Relaxed point defects in YZnAsO (P4/nmm)

Each is one defect in a periodic cell, named by the atoms that it adds and removes. Nearby atoms may have rearranged, and its site needn't be the most stable one. Unless it was free, the lattice is the bulk crystal's, which may come from another functional.

One interstitial Y atom (As16O16Y17Zn16, charge +2, atomic moments summing to 0.7 μB), loosely relaxed in r2SCAN+rVV10:
65
Lattice="-7.8485 -7.8485 0 7.8485 -7.8485 0 0 -7.8485 8.8191" pbc="T T T"
Zn -2.917 -4.896 0.003
Y 0.931 -14.718 1.429
As -0.981 -12.695 1.542
As 6.861 -8.886 1.539
As 2.936 -12.716 1.561
As -4.906 -8.866 1.558
As -0.981 -8.828 1.583
As 2.941 -8.824 1.572
As -0.981 -4.898 1.581
As 2.942 -4.902 1.573
Y -2.919 -14.715 3.336
Y -6.858 -10.783 3.348
Y -2.938 -10.787 3.257
Y 0.991 -10.799 3.348
Y 4.91 -10.793 3.256
Y 0.982 -6.866 3.287
Y -2.971 -6.867 3.358
Y 1.022 -14.712 4.157
O -2.949 -12.737 4.355
O 4.917 -12.731 4.37
O -4.881 -10.813 4.374
O -1 -10.779 4.372
O 2.968 -10.768 4.374
O 6.849 -10.802 4.37
O -2.932 -8.851 4.373
O 0.984 -8.819 4.384
O 4.9 -8.844 4.356
O -0.985 -6.867 4.377
O 2.946 -6.866 4.366
O 0.984 -4.914 4.384
O 0.99 -16.798 4.607
O -1.092 -14.715 4.594
O 0.99 -12.629 4.612
O 3.087 -14.714 4.678
Y -4.899 -12.763 5.438
Y 6.866 -12.752 5.438
Y -0.982 -8.829 5.439
Y 2.95 -8.819 5.438
Y -1.088 -16.779 5.557
Y 3.059 -16.799 5.582
Y -1.09 -12.651 5.558
Y 3.062 -12.63 5.582
As 0.983 -18.565 7.105
As -2.874 -14.715 7.14
As 4.838 -14.715 7.134
As 0.984 -10.865 7.103
As -2.933 -18.634 7.196
As 0.968 -14.716 7.219
As -2.939 -10.801 7.198
As -6.847 -14.72 7.293
Zn 0.988 -20.345 8.629
Zn 6.645 -14.715 8.61
Zn 0.993 -9.089 8.632
Zn -4.673 -14.715 8.65
Zn -0.978 -18.577 8.757
Zn 2.947 -18.596 8.772
Zn -2.911 -16.687 8.815
Zn 0.98 -16.664 8.811
Zn 4.869 -16.686 8.809
Zn -0.976 -14.713 8.813
Zn 2.93 -14.711 8.787
Zn 0.979 -12.762 8.812
Zn 4.877 -12.745 8.817
Zn -0.98 -10.848 8.752
Zn 2.953 -10.835 8.768

One interstitial Zn atom (As16O16Y16Zn17, charge +2), loosely relaxed in r2SCAN+rVV10:
65
Lattice="-7.8485 -7.8485 0 7.8485 -7.8485 0 0 -7.8485 8.8191" pbc="T T T"
Zn -2.964 -12.755 0.035
Zn -0.968 -10.773 0.001
Zn 2.933 -10.777 0.009
Zn -2.919 -8.807 0.027
Zn 0.98 -8.82 0.043
Zn 4.885 -8.819 0.033
Zn -0.952 -6.867 0.041
Zn 2.928 -6.867 0.036
Zn -2.911 -4.91 0.023
Zn 0.983 -4.924 0.041
Zn -0.963 -2.961 0
Zn 2.927 -2.954 0.007
Zn 0.996 -14.74 0.945
As 2.878 -12.843 1.55
As -4.987 -8.727 1.542
As 6.945 -8.749 1.542
As -0.904 -12.835 1.553
As -0.997 -8.852 1.632
As 2.955 -8.849 1.63
As -0.992 -4.88 1.629
As 2.955 -4.878 1.629
Y -2.938 -10.791 3.323
Y 4.911 -10.791 3.323
Y 0.985 -6.867 3.333
Y -2.93 -14.714 3.352
Y -6.864 -10.783 3.358
Y 0.985 -10.797 3.359
Y -2.947 -6.866 3.357
Y 0.987 -14.714 3.688
O -4.9 -14.715 4.41
O -6.865 -12.748 4.413
O -2.938 -12.742 4.398
O 4.906 -12.74 4.404
O -4.89 -10.785 4.398
O -0.991 -10.794 4.401
O 2.959 -10.795 4.397
O 6.858 -10.786 4.401
O -2.945 -8.84 4.403
O 0.983 -8.833 4.416
O 4.912 -8.839 4.397
O -0.985 -6.866 4.417
O 0.984 -16.723 4.526
O -1.027 -14.716 4.511
O 2.991 -14.715 4.532
O 0.984 -12.707 4.523
Y -1.024 -16.718 5.55
Y -4.897 -12.742 5.467
Y -1.025 -12.713 5.548
Y 6.86 -12.742 5.471
Y -0.991 -8.838 5.47
Y 2.954 -8.839 5.467
Y 2.985 -16.719 5.554
Y 2.987 -12.711 5.551
As -6.863 -14.716 7.126
As 0.987 -10.893 7.149
As 0.985 -18.559 7.159
As -2.823 -14.712 7.155
As 4.801 -14.714 7.163
As -2.946 -18.631 7.268
As 0.985 -14.721 7.268
As -2.942 -10.79 7.263
Zn 0.98 -20.424 8.621
Zn -4.71 -14.693 8.566
Zn 6.685 -14.703 8.584
Zn 0.976 -9.015 8.58

One interstitial Zn atom (As16O16Y16Zn17, charge +1, atomic moments summing to 0.7 μB), relaxed in r2SCAN+rVV10:
65
Lattice="-7.8485 -7.8485 0 7.8485 -7.8485 0 0 -7.8485 8.8191" pbc="T T T"
Zn -2.969 -12.732 0.015
Zn -2.926 -8.838 0.013
Zn 0.98 -8.816 0.03
Zn 4.891 -8.843 0.014
Zn -0.954 -6.866 0.031
Zn 2.931 -6.868 0.012
Zn -2.916 -4.891 0.015
Zn 0.981 -4.927 0.029
Zn 1.001 -14.738 1.036
As -4.935 -8.801 1.543
As 6.897 -8.814 1.546
As -0.964 -12.759 1.554
As 2.925 -12.775 1.551
As -0.992 -8.83 1.617
As 2.951 -8.828 1.613
As -0.986 -4.897 1.618
As 2.947 -4.899 1.614
Y -2.934 -14.714 3.346
Y -6.862 -10.782 3.347
Y -2.937 -10.792 3.301
Y 0.986 -10.798 3.346
Y 4.913 -10.789 3.3
Y -2.943 -6.866 3.348
Y 0.987 -6.866 3.332
Y 0.986 -14.713 3.711
O -4.903 -14.715 4.414
O -6.865 -12.75 4.413
O -2.944 -12.742 4.392
O 4.912 -12.74 4.394
O -4.892 -10.792 4.389
O -0.99 -10.79 4.39
O 2.958 -10.789 4.388
O 6.86 -10.791 4.39
O -2.938 -8.84 4.393
O 0.984 -8.831 4.414
O 4.906 -8.839 4.389
O -0.981 -6.866 4.416
O 0.985 -16.738 4.529
O -1.042 -14.715 4.513
O 3.009 -14.714 4.531
O 0.985 -12.69 4.528
Y -1.03 -16.724 5.542
Y 2.993 -16.726 5.545
Y -4.896 -12.741 5.472
Y -1.031 -12.706 5.542
Y 2.994 -12.704 5.544
Y 6.858 -12.741 5.472
Y -0.992 -8.84 5.471
Y 2.954 -8.84 5.47
As -2.946 -18.634 7.202
As 0.984 -18.568 7.172
As -6.867 -14.716 7.195
As -2.841 -14.715 7.164
As 0.982 -14.721 7.239
As 4.834 -14.715 7.172
As 0.985 -10.877 7.16
As -2.94 -10.796 7.204
Zn -4.71 -14.705 8.633
Zn 0.975 -20.405 8.699
Zn 6.687 -14.701 8.668
Zn 0.974 -9.033 8.66
Zn -1.001 -18.606 8.811
Zn 2.965 -18.612 8.817
Zn -0.995 -10.823 8.811
Zn 2.957 -10.815 8.817

O in place of one Y atom (As16O17Y15Zn16, charge -3), loosely relaxed in r2SCAN+rVV10:
64
Lattice="-7.8485 -7.8485 0 7.8485 -7.8485 0 0 -7.8485 8.8191" pbc="T T T"
Zn 1.022 -12.716 0.011
Zn 1 -1.042 0.005
Zn -0.961 -14.706 0.082
Zn -2.825 -4.68 0.135
Zn -2.89 -8.904 0.197
Zn -5.191 -6.917 0.248
Zn -0.872 -6.856 0.235
As -0.961 -12.667 1.524
As 6.873 -8.908 1.515
As 2.947 -8.817 1.48
As 2.981 -4.927 1.487
As 3.015 -12.746 1.612
As -0.838 -8.927 1.643
As -0.816 -4.786 1.628
As -4.911 -8.888 1.681
Y -2.941 -14.727 3.154
Y 4.968 -10.828 3.234
Y 1.014 -10.858 3.3
Y -6.82 -10.763 3.308
Y -2.883 -10.799 3.264
Y -2.944 -6.882 3.313
Y 1.01 -6.883 3.31
O -0.991 -14.735 3.992
O -2.955 -12.771 4.247
O 4.888 -8.857 4.192
O -4.834 -10.837 4.348
O 3.011 -10.788 4.318
O -6.823 -12.769 4.395
O 4.971 -12.744 4.356
O -0.969 -10.825 4.375
O 6.877 -10.798 4.364
O -2.876 -8.863 4.354
O 1.027 -8.845 4.384
O -0.937 -6.876 4.376
O 2.959 -6.881 4.381
O 1.041 -16.839 4.476
O 3.15 -14.727 4.505
O 1.041 -12.633 4.459
Y -0.95 -16.505 5.225
Y -0.932 -12.995 5.236
Y 2.928 -16.655 5.396
Y -4.846 -12.755 5.42
Y 2.931 -12.8 5.394
Y 6.891 -12.727 5.443
Y -0.954 -8.88 5.438
Y 3.018 -8.866 5.385
O -2.311 -14.799 6.129
As -2.895 -18.475 7.124
As -2.898 -10.822 7.093
As 1.103 -10.77 7.143
As 1.076 -18.684 7.156
As -6.878 -14.729 7.219
As 0.85 -14.719 7.183
As 4.989 -14.671 7.188
As -3.007 -14.632 7.764
Zn 2.943 -14.709 8.649
Zn -0.917 -10.76 8.639
Zn -2.889 -20.517 8.733
Zn 3.01 -18.675 8.747
Zn -0.93 -18.625 8.676
Zn 0.998 -16.707 8.722
Zn 4.937 -16.688 8.741
Zn 1.023 -12.717 8.727
Zn -4.834 -18.587 8.781

O in place of one Y atom (As16O17Y15Zn16, charge -5), relaxed in r2SCAN+rVV10:
64
Lattice="-7.8485 -7.8485 0 7.8485 -7.8485 0 0 -7.8485 8.8191" pbc="T T T"
Zn 0.974 -12.729 0.033
Zn -2.996 -8.83 0.034
Zn 0.967 -1.042 0.012
Zn -0.953 -14.727 0.105
Zn 3.212 -6.897 0.121
Zn -5.197 -6.879 0.416
As 6.837 -8.934 1.55
As -0.941 -8.762 1.484
As -0.938 -4.984 1.462
As -0.999 -12.684 1.571
As 3.011 -8.935 1.572
As 2.978 -4.84 1.562
As 2.932 -12.624 1.666
As -4.949 -8.98 1.672
Y -3.011 -14.726 3.116
Y -2.924 -6.857 3.247
Y -2.939 -10.816 3.284
Y 1.048 -10.815 3.317
Y -6.83 -10.74 3.349
Y 4.93 -10.743 3.322
Y 0.961 -6.859 3.259
O -1.074 -14.726 3.901
O -2.991 -12.809 4.312
O 4.972 -12.729 4.334
O -0.976 -10.771 4.306
O -2.882 -8.844 4.32
O 2.897 -6.866 4.317
O 3.169 -14.71 4.409
O 1.08 -12.618 4.428
O -4.855 -10.831 4.421
O 6.869 -10.787 4.36
O 3.003 -10.737 4.43
O 0.989 -8.806 4.369
O 4.873 -8.76 4.36
O -0.963 -6.863 4.365
O 0.983 -4.92 4.381
O 1.055 -16.793 4.465
Y -0.903 -12.983 5.149
Y -0.901 -16.382 5.237
Y 2.951 -16.596 5.393
Y 2.95 -12.826 5.395
Y -0.977 -8.859 5.431
Y -4.885 -12.79 5.458
Y 6.872 -12.722 5.457
Y 2.957 -8.783 5.473
O -1.056 -14.627 6.505
As -2.896 -18.593 7.126
As -2.893 -10.868 7.086
As 0.991 -18.673 7.192
As 5.075 -14.723 7.218
As 0.989 -10.793 7.163
As 1.502 -14.756 7.309
As -6.944 -14.729 7.259
As -3.572 -14.743 7.492
Zn -1.04 -14.717 8.446
Zn -2.891 -20.542 8.747
Zn 2.996 -18.691 8.689
Zn 4.963 -16.778 8.705
Zn 1.041 -12.819 8.725
Zn -0.981 -10.845 8.733
Zn 2.978 -10.769 8.692
Zn -0.981 -18.615 8.768
Zn 1.036 -16.661 8.761
Zn -2.996 -12.778 8.817

O in place of one Zn atom (As16O17Y16Zn15, charge -2), loosely relaxed in r2SCAN+rVV10:
64
Lattice="-7.8485 -7.8485 0 7.8485 -7.8485 0 0 -7.8485 8.8191" pbc="T T T"
Zn -1.026 -10.777 0.036
Zn -0.934 -2.923 0.036
As 2.945 -12.288 1.55
As 2.943 -9.045 1.451
As 2.94 -5.087 1.539
As -0.926 -12.761 1.569
As -4.903 -9.105 1.612
As -1.024 -8.808 1.576
As 6.908 -8.803 1.575
As -1.037 -4.907 1.573
O 2.949 -14.09 2.012
Y 1.143 -14.754 3.27
Y -2.897 -14.733 3.273
Y -6.843 -10.822 3.305
Y -2.96 -10.82 3.295
Y 4.884 -10.784 3.339
Y -3.091 -6.907 3.266
Y 0.945 -6.889 3.276
Y 1.023 -10.784 3.351
O -0.941 -14.725 4.335
O -0.975 -10.81 4.347
O -1.015 -6.881 4.338
O 2.944 -6.899 4.308
O -2.941 -16.657 4.396
O 1.01 -16.716 4.377
O -2.931 -12.795 4.364
O 1.048 -12.771 4.365
O 4.85 -12.771 4.361
O -4.904 -10.873 4.434
O 6.858 -10.802 4.368
O -2.967 -8.87 4.378
O 0.989 -8.812 4.401
O 0.973 -4.947 4.368
O 2.95 -10.751 4.497
O 2.946 -14.772 4.594
Y -0.962 -16.656 5.443
Y -0.956 -12.793 5.427
Y 6.839 -12.795 5.429
Y -1.002 -8.817 5.437
Y 2.946 -16.749 5.506
Y -4.904 -12.847 5.467
Y 2.95 -12.746 5.541
Y 2.949 -8.776 5.529
As 0.85 -18.614 7.114
As -2.803 -10.767 7.108
As -2.922 -18.649 7.217
As -6.801 -14.664 7.216
As -2.991 -14.66 7.211
As 0.961 -14.73 7.204
As 4.932 -14.734 7.203
As 0.963 -10.792 7.218
Zn 2.948 -18.545 8.331
Zn 1.081 -20.562 8.75
Zn 2.944 -14.828 8.748
Zn -3.036 -12.714 8.743
Zn -0.902 -22.55 8.751
Zn -2.9 -20.642 8.818
Zn 0.889 -16.685 8.803
Zn 4.997 -16.686 8.797
Zn -6.674 -16.536 8.815
Zn -3.138 -16.536 8.806
Zn -1.051 -14.705 8.763
Zn 0.935 -12.789 8.816
Zn 2.946 -10.919 8.775

O in place of one Zn atom (As16O17Y16Zn15, charge -4), relaxed in r2SCAN+rVV10:
64
Lattice="-7.8485 -7.8485 0 7.8485 -7.8485 0 0 -7.8485 8.8191" pbc="T T T"
Zn -3.241 -8.48 0.146
Zn -3.248 -5.241 0.13
Zn -1.018 -6.861 0.2
O -2.805 -6.854 1.22
As -1.015 -12.784 1.525
As 2.951 -8.783 1.534
As 6.833 -8.797 1.524
As 2.952 -4.942 1.53
As -0.853 -9.028 1.599
As -0.845 -4.701 1.598
As 2.751 -12.604 1.694
As -5.092 -8.978 1.694
Y -2.956 -14.715 3.245
Y 0.985 -14.715 3.276
Y -6.887 -10.805 3.329
Y -2.978 -10.782 3.292
Y 0.959 -10.778 3.327
Y 4.87 -10.8 3.29
Y -3.027 -6.867 3.315
Y 0.94 -6.865 3.272
O -0.994 -14.715 4.313
O -2.967 -12.759 4.332
O 4.882 -8.824 4.329
O -1.018 -6.865 4.34
O 2.917 -6.866 4.305
O 0.937 -16.673 4.418
O 0.936 -12.757 4.418
O 4.863 -12.731 4.395
O -4.921 -10.829 4.427
O -1.027 -10.802 4.422
O 2.926 -10.752 4.424
O 6.822 -10.78 4.419
O -2.985 -8.852 4.398
O 0.966 -8.802 4.405
O 0.966 -4.931 4.408
O 2.866 -14.715 4.456
Y 2.903 -16.708 5.488
Y -1.045 -16.639 5.479
Y -4.908 -12.813 5.5
Y -1.045 -12.793 5.481
Y 6.835 -12.77 5.464
Y 2.904 -12.721 5.487
Y -1.012 -8.809 5.464
Y 2.941 -8.77 5.498
As -2.951 -14.723 7.029
As 4.862 -14.716 7.144
As 1.002 -18.671 7.153
As -2.967 -18.625 7.215
As -6.898 -14.713 7.155
As 0.898 -14.717 7.232
As -2.969 -10.809 7.22
As 0.999 -10.749 7.151
Zn -0.981 -18.657 8.729
Zn 2.914 -14.713 8.732
Zn 6.856 -14.716 8.733
Zn -0.978 -10.767 8.727
Zn 1.064 -20.713 8.779
Zn 2.94 -18.671 8.812
Zn -4.903 -18.602 8.803
Zn 0.975 -16.728 8.778
Zn 4.894 -16.677 8.774
Zn -6.78 -16.559 8.783
Zn 4.895 -12.752 8.772
Zn 0.978 -12.699 8.77

As in place of one O atom (As17O15Y16Zn16, charge -1), loosely relaxed in r2SCAN+rVV10:
64
Lattice="-7.8485 -7.8485 0 7.8485 -7.8485 0 0 -7.8485 8.8191" pbc="T T T"
Zn 1.015 -12.754 0.045
Zn -4.908 -10.753 0.016
Zn 2.937 -10.823 0.019
Zn -6.832 -8.822 0.046
Zn -2.977 -8.831 0.034
Zn -2.979 -4.898 0.038
Zn -4.909 -6.862 0.088
As -1.004 -12.741 1.594
As -0.951 -8.85 1.574
As 2.945 -8.803 1.561
As 6.846 -8.838 1.594
As -0.951 -4.882 1.574
As 2.943 -4.929 1.558
As 2.944 -12.728 1.663
As -4.901 -8.848 1.661
Y -2.622 -6.865 3.141
Y 0.714 -14.713 3.225
Y -2.966 -14.716 3.336
Y -6.887 -10.782 3.312
Y -2.922 -10.784 3.314
Y 0.962 -10.798 3.312
Y 4.927 -10.798 3.316
Y 1.025 -6.866 3.317
As 2.992 -14.711 4.342
O -0.98 -18.634 4.403
O 0.886 -16.757 4.422
O -4.905 -14.715 4.417
O -2.959 -12.756 4.414
O 0.885 -12.67 4.427
O 5.013 -12.67 4.392
O -4.908 -10.846 4.371
O -0.981 -10.795 4.401
O 2.941 -10.737 4.373
O -2.842 -8.914 4.399
O 0.993 -8.826 4.4
O 4.89 -8.825 4.416
O -0.893 -6.868 4.434
O 0.992 -4.907 4.4
O -1.064 -14.714 4.474
Y -0.996 -16.706 5.515
Y -4.917 -12.768 5.496
Y -0.999 -12.722 5.515
Y 6.861 -12.734 5.496
Y -0.986 -8.848 5.496
Y 2.933 -8.813 5.497
Y 2.924 -16.915 5.618
Y 2.914 -12.512 5.623
As 0.96 -18.659 7.22
As -2.928 -18.63 7.223
As 0.976 -14.715 7.15
As 4.937 -14.715 7.162
As -2.931 -10.803 7.223
As 0.96 -10.765 7.222
As -6.831 -14.713 7.254
As -2.975 -14.713 7.265
Zn 2.952 -14.717 8.724
Zn -0.979 -18.647 8.806
Zn 0.992 -16.645 8.787
Zn 4.905 -16.644 8.793
Zn -0.94 -14.714 8.767
Zn 6.851 -14.714 8.775
Zn 0.993 -12.782 8.783
Zn 4.904 -12.787 8.795
Zn -0.98 -10.78 8.804

As in place of one Y atom (As17O16Y15Zn16, charge -2), loosely relaxed in r2SCAN+rVV10:
64
Lattice="-7.8485 -7.8485 0 7.8485 -7.8485 0 0 -7.8485 8.8191" pbc="T T T"
Zn 0.994 -12.755 0.048
Zn -4.923 -10.761 0.028
Zn 0.996 -8.827 0.02
Zn -4.901 -6.86 0.011
Zn -0.936 -14.719 0.074
Zn -2.91 -12.765 0.057
Zn -6.883 -8.812 0.076
As -0.998 -4.85 1.549
As -0.959 -12.696 1.627
As 2.977 -12.733 1.582
As -4.855 -8.798 1.609
As -0.993 -8.81 1.589
As 2.997 -8.831 1.558
As 2.928 -4.91 1.58
As 7.012 -8.69 1.781
Y -2.938 -14.749 3.287
Y -6.897 -10.786 3.278
Y -2.948 -10.783 3.294
Y 0.979 -10.834 3.338
Y 4.934 -10.765 3.265
Y -2.991 -6.867 3.347
Y 0.949 -6.897 3.298
As 0.602 -15.11 3.393
O -2.938 -12.799 4.324
O -4.956 -10.78 4.328
O 2.928 -6.901 4.345
O 0.947 -4.919 4.347
O -0.967 -18.624 4.425
O -2.926 -16.67 4.432
O 4.937 -12.706 4.369
O -1.022 -10.77 4.391
O 2.98 -10.757 4.36
O -2.932 -8.863 4.402
O 0.961 -8.839 4.398
O -0.998 -6.882 4.399
O 0.955 -16.646 4.454
O -0.94 -14.752 4.458
O 3.138 -14.729 4.626
O 0.961 -12.56 4.603
Y -4.917 -12.76 5.401
Y 2.987 -16.674 5.522
Y 2.92 -12.763 5.454
Y 6.852 -12.767 5.471
Y -0.985 -12.706 5.497
Y -1.006 -8.849 5.516
Y 2.923 -8.841 5.469
Y -1.044 -16.742 5.606
As -3.125 -10.972 6.991
As -2.985 -18.687 7.208
As 0.938 -18.637 7.216
As -2.934 -14.765 7.185
As -6.846 -14.701 7.222
As 0.987 -14.715 7.229
As 4.998 -14.768 7.286
As 0.931 -10.721 7.269
Zn -1.163 -10.717 8.736
Zn 2.97 -18.651 8.768
Zn -1.002 -18.636 8.807
Zn 5.007 -16.838 8.787
Zn -2.945 -16.692 8.799
Zn -0.979 -14.697 8.808
Zn 2.985 -14.73 8.775
Zn -2.965 -12.754 8.755
Zn 0.961 -12.722 8.806

As in place of one Y atom (As17O16Y15Zn16, charge -4), loosely relaxed in r2SCAN+rVV10:
64
Lattice="-7.8485 -7.8485 0 7.8485 -7.8485 0 0 -7.8485 8.8191" pbc="T T T"
Zn -0.938 -14.755 0.011
Zn 0.964 -8.873 0.006
Zn -4.891 -6.87 0.001
Zn 0.973 -12.799 0.098
Zn -6.861 -8.83 0.109
Zn -2.763 -12.724 0.256
As 2.991 -8.826 1.536
As -0.976 -4.855 1.54
As 3.02 -12.769 1.592
As -1.003 -8.856 1.556
As -4.824 -8.823 1.59
As 2.94 -4.917 1.576
As 7.035 -8.657 1.811
As -0.744 -12.995 1.869
As 0.447 -14.775 3.197
Y -2.907 -10.806 3.231
Y 4.942 -10.767 3.226
Y -2.88 -14.724 3.286
Y 0.967 -10.848 3.333
Y -6.887 -10.73 3.347
Y -3.004 -6.872 3.335
Y 0.943 -6.865 3.293
O -2.915 -16.646 4.347
O -2.914 -12.788 4.339
O 4.932 -12.707 4.34
O -4.881 -10.824 4.289
O 2.971 -10.753 4.276
O 2.932 -6.871 4.308
O -1.016 -10.77 4.4
O 6.827 -10.809 4.407
O -2.916 -8.877 4.363
O 0.945 -8.826 4.356
O -1.006 -6.865 4.398
O 0.94 -4.908 4.372
O -0.937 -14.729 4.551
O 0.966 -16.925 4.728
O 3.171 -14.718 4.653
O 0.976 -12.514 4.694
Y -4.903 -12.75 5.389
Y 2.947 -8.839 5.397
Y 2.958 -16.69 5.479
Y -0.99 -12.684 5.55
Y 2.961 -12.737 5.466
Y 6.82 -12.744 5.495
Y -1.017 -8.836 5.495
Y -1.013 -16.758 5.582
As -3.159 -18.511 7.007
As -3.164 -10.927 7.005
As -6.83 -14.734 7.204
As -2.928 -14.696 7.175
As 0.996 -14.729 7.238
As 0.849 -18.742 7.321
As 4.988 -14.67 7.29
As 0.884 -10.706 7.284
Zn -2.953 -16.68 8.721
Zn -1.18 -10.693 8.747
Zn -1.241 -18.736 8.774
Zn 2.938 -18.67 8.796
Zn -4.865 -18.645 8.802
Zn 5.014 -16.786 8.8
Zn -0.971 -14.712 8.813
Zn 2.991 -14.711 8.768
Zn -2.949 -12.733 8.755
Zn 0.979 -12.719 8.778

As in place of one Y atom (As17O16Y15Zn16, charge -6), loosely relaxed in r2SCAN+rVV10:
64
Lattice="-7.8485 -7.8485 0 7.8485 -7.8485 0 0 -7.8485 8.8191" pbc="T T T"
Zn -4.899 -6.866 0.016
Zn 0.942 -12.736 0.057
Zn -3.095 -8.926 0.116
Zn -6.902 -8.843 0.062
Zn -3.092 -4.802 0.098
Zn 3.088 -10.927 0.226
Zn -4.753 -10.658 0.233
Zn -0.69 -14.712 0.55
As -0.993 -8.816 1.531
As 2.951 -8.762 1.547
As -0.996 -4.91 1.526
As -1.143 -12.467 1.57
As 6.707 -9.107 1.567
As 2.957 -4.976 1.551
As 2.588 -13.026 1.877
As -5.26 -8.552 1.883
As 0.906 -14.71 2.6
Y -2.958 -10.762 3.23
Y 4.891 -10.815 3.231
Y -2.874 -14.712 3.346
Y 0.966 -10.852 3.326
Y -6.883 -10.725 3.33
Y -3.045 -6.863 3.303
Y 1.017 -6.865 3.307
O -2.964 -12.713 4.345
O 4.92 -12.745 4.312
O -4.885 -10.823 4.337
O 2.963 -10.754 4.336
O 6.842 -10.84 4.335
O -1.006 -10.736 4.332
O 4.885 -8.863 4.345
O -2.93 -8.83 4.31
O -0.985 -6.864 4.299
O -4.878 -14.713 4.396
O 1.005 -8.821 4.378
O 1.006 -4.909 4.377
O 0.964 -16.93 4.7
O -1.227 -14.713 4.702
O 3.167 -14.712 4.706
O 0.964 -12.494 4.698
Y 6.84 -12.759 5.42
Y -1.01 -8.818 5.419
Y -0.997 -16.7 5.485
Y 2.943 -16.684 5.48
Y -4.874 -12.728 5.48
Y -0.997 -12.725 5.482
Y 2.942 -12.741 5.479
Y 2.974 -8.849 5.48
As -2.841 -18.723 6.971
As -2.836 -10.705 6.967
As -6.868 -14.717 7.214
As 0.977 -14.714 7.193
As 1.176 -18.674 7.303
As -2.977 -14.717 7.284
As 5.211 -14.716 7.347
As 1.181 -10.753 7.305
Zn -0.995 -18.552 8.621
Zn 3.045 -14.718 8.635
Zn -0.99 -10.875 8.614
Zn -2.935 -20.517 8.721
Zn 4.913 -16.767 8.72
Zn 1.013 -16.657 8.804
Zn -0.994 -14.713 8.803
Zn 1.02 -12.772 8.807

As in place of one Y atom (As17O16Y15Zn16, charge -1, atomic moments summing to 0.6 μB), loosely relaxed in r2SCAN+rVV10:
64
Lattice="-7.8485 -7.8485 0 7.8485 -7.8485 0 0 -7.8485 8.8191" pbc="T T T"
Zn -2.918 -12.748 0.039
Zn -4.902 -10.768 0.018
Zn 0.988 -8.827 0.013
Zn -4.903 -6.864 0.016
Zn -0.949 -14.719 0.055
Zn 0.988 -12.758 0.055
Zn -6.869 -8.821 0.054
As -0.978 -12.722 1.618
As 2.974 -12.738 1.586
As -4.883 -8.814 1.61
As -0.985 -8.824 1.591
As 2.968 -8.819 1.58
As 6.882 -8.838 1.64
As -0.986 -4.879 1.568
As 2.933 -4.91 1.588
Y -2.966 -14.733 3.295
Y -6.887 -10.813 3.29
Y -2.948 -10.792 3.304
Y 0.979 -10.829 3.328
Y 4.917 -10.785 3.304
Y -2.984 -6.865 3.331
Y 0.963 -6.884 3.308
As 0.617 -15.081 3.385
O -0.969 -18.632 4.427
O -2.934 -16.666 4.427
O 0.931 -16.635 4.4
O -0.936 -14.763 4.407
O -2.939 -12.785 4.376
O 4.93 -12.723 4.385
O -4.944 -10.78 4.371
O -1.013 -10.772 4.393
O 2.965 -10.764 4.374
O -2.931 -8.856 4.395
O 0.97 -8.833 4.395
O -0.991 -6.872 4.392
O 2.932 -6.879 4.379
O 0.965 -4.915 4.379
O 0.957 -12.603 4.543
O 3.1 -14.731 4.561
Y 2.907 -12.777 5.444
Y 2.976 -16.649 5.494
Y -4.915 -12.753 5.455
Y 6.852 -12.771 5.485
Y -0.959 -12.714 5.488
Y -0.995 -8.834 5.487
Y 2.921 -8.841 5.48
Y -1.052 -16.741 5.595
As -3.002 -10.838 7.112
As -2.966 -18.66 7.2
As 0.975 -18.636 7.214
As -6.854 -14.707 7.23
As -2.93 -14.73 7.193
As 0.979 -14.718 7.215
As 0.966 -10.746 7.244
As 4.974 -14.737 7.262
Zn -0.993 -18.641 8.799
Zn 2.959 -18.649 8.804
Zn 4.936 -16.751 8.803
Zn -2.947 -16.68 8.813
Zn -0.978 -14.709 8.812
Zn 2.965 -14.718 8.776
Zn -2.959 -12.746 8.789
Zn 0.978 -12.742 8.806
Zn -1.056 -10.78 8.751

Y in place of one O atom (As16O15Y17Zn16, charge +1, atomic moments summing to 1.4 μB), loosely relaxed in r2SCAN+rVV10:
64
Lattice="-7.8485 -7.8485 0 7.8485 -7.8485 0 0 -7.8485 8.8191" pbc="T T T"
Zn -0.925 -10.751 0.007
Zn -0.916 -2.977 0.025
Zn -4.843 -10.763 0.101
Zn 3.006 -10.818 0.093
Zn 0.975 -8.894 0.104
Zn -2.989 -8.815 0.132
Zn -2.984 -4.917 0.131
Zn 0.977 -4.838 0.129
Zn -1.229 -6.867 0.345
As 3.035 -8.783 1.523
As 3.046 -4.952 1.527
As -0.975 -12.61 1.607
As 6.885 -8.964 1.623
As 2.917 -12.793 1.695
As -0.996 -8.896 1.708
As -4.934 -8.784 1.705
As -1.001 -4.842 1.719
Y 0.676 -14.7 2.366
Y -2.86 -14.717 3.221
Y -2.838 -10.87 3.263
Y 5.011 -10.714 3.263
Y 0.961 -6.87 3.277
Y -6.817 -10.8 3.371
Y 1.03 -10.783 3.365
Y -2.996 -6.867 3.444
O -0.699 -14.718 4.289
O -4.81 -11.003 4.319
O 3.035 -10.586 4.317
O 2.974 -6.87 4.303
O -2.852 -16.585 4.409
O -2.85 -12.851 4.411
O 4.909 -12.644 4.391
O -2.941 -8.94 4.391
O 0.992 -8.797 4.412
O -0.998 -6.87 4.403
O 0.993 -4.942 4.411
O -0.927 -18.615 4.46
O -0.926 -10.819 4.457
O 1.19 -16.811 4.699
O 1.186 -12.636 4.68
Y 1.589 -14.727 5.067
Y -0.977 -16.702 5.521
Y -4.87 -12.887 5.467
Y 6.879 -12.763 5.484
Y -0.972 -12.733 5.519
Y -0.971 -8.823 5.485
Y 2.978 -8.704 5.469
Y 3.182 -17.265 5.741
Y 3.175 -12.181 5.727
As 4.184 -14.721 6.551
As -7 -14.719 7.221
As 1.063 -18.696 7.26
As -2.832 -18.582 7.297
As -3.006 -14.716 7.282
As -2.819 -10.844 7.305
As 1.065 -10.742 7.269
As 0.522 -14.706 7.547
Zn 4.891 -16.39 8.608
Zn 2.793 -14.712 8.64
Zn 4.888 -13.037 8.593
Zn 0.979 -20.587 8.804
Zn -4.986 -14.714 8.77
Zn 6.679 -14.711 8.792
Zn 0.981 -8.842 8.811
